Relaxed surfaces of Si3Be13C2B6 (P1)

Miller indices refer to the conventional cell with roughly a = 4.6 Å, b = 4.6 Å, c = 9.2 Å, alpha = 90.0°, beta = 90.0°, gamma = 90.0°. A slab's termination, or an adsorbate's site, needn't be the most stable one. Unless it was free, the lattice is the bulk crystal's, which may come from another functional.

A (10-2) slab (24 B, 52 Be, 8 C and 12 Si atoms), relaxed in r2SCAN with the first 48 atoms held:
96
Lattice="4.607 0 0 -0.0082 13.0395 0 0 0 25.202" pbc="T T F"
Be 2.29 6.559 10.126
Si -0.006 9.81 10.145
Be 2.303 9.834 10.105
Be 0.016 0.01 10.185
C 1.174 1.605 10.172
Be 2.282 3.2 10.246
Be 4.596 3.261 10.191
B 1.153 4.879 10.204
Be 4.593 6.513 10.169
B 1.131 8.174 10.17
B 1.135 11.416 10.154
Be 2.324 12.977 10.239
Be 0.028 1.701 11.74
C 3.492 0.026 11.802
Be 2.32 1.631 11.797
B 3.449 3.267 11.83
Si 2.294 4.864 11.831
Be 4.599 4.883 11.82
B 3.417 6.509 11.814
Si 2.288 8.158 11.804
B 3.447 9.784 11.762
Be 2.297 11.413 11.784
Be 4.593 11.425 11.775
Be 4.592 8.116 11.852
Si 0.002 0.04 13.39
Be 2.311 0.065 13.35
B 1.143 1.646 13.399
Be 0.016 3.28 13.431
C 1.175 4.875 13.417
Be 4.596 6.53 13.436
B 1.153 8.149 13.449
Be 2.29 9.829 13.372
Be 4.593 9.782 13.415
B 1.131 11.444 13.416
Be 2.332 3.207 13.484
Be 2.282 6.47 13.491
B 3.455 0.014 15.007
Be 2.305 1.643 15.029
Be 4.601 1.656 15.02
C 3.493 3.296 15.047
Be 2.32 4.9 15.042
Be 0.028 4.97 14.985
Si 2.288 11.428 15.049
B 3.449 6.537 15.075
Si 2.294 8.134 15.077
Be 4.599 8.152 15.065
B 3.417 9.778 15.059
Be 4.593 11.386 15.097
Be 2.121 3.189 6.811
Si 0.055 6.575 6.774
B 1.121 1.541 6.918
B 1.134 4.881 6.885
Be 2.27 6.621 6.894
B 1.145 8.218 6.933
Be 0.113 3.178 7.035
Be 2.116 12.871 7.007
Be 0.137 9.887 7.147
Be 2.123 9.878 7.087
Be 0.126 12.938 7.062
C 1.13 11.373 7.15
Si 2.278 1.585 8.493
B 3.427 3.236 8.508
Si 2.298 4.887 8.495
B 3.46 6.53 8.5
Be 4.59 8.128 8.515
Be 2.343 8.171 8.529
C 3.463 9.799 8.532
B 3.429 13.022 8.549
Be 4.601 1.581 8.551
Be -0.003 4.863 8.575
Be 2.281 11.435 8.587
Be 4.595 11.486 8.556
Be 2.319 3.312 16.619
Be 4.601 6.523 16.628
Be 0.025 0.029 16.669
Be 2.303 0.079 16.669
B 1.154 1.665 16.674
Si 0.009 3.301 16.7
B 1.139 4.92 16.689
Be 2.292 6.471 16.665
C 1.157 8.133 16.688
Be 0.034 9.78 16.695
B 1.158 11.41 16.716
Be 2.257 9.76 16.758
Be 2.458 5.016 18.148
C 3.445 6.567 18.071
Be 2.455 8.051 18.103
Be 4.446 8.067 18.113
Be 4.448 5.083 18.223
B 3.432 0.03 18.339
B 3.469 3.348 18.313
B 3.468 9.725 18.29
Be 4.565 11.396 18.262
Be 4.582 1.627 18.354
Si 2.322 1.71 18.461
Si 2.355 11.355 18.454
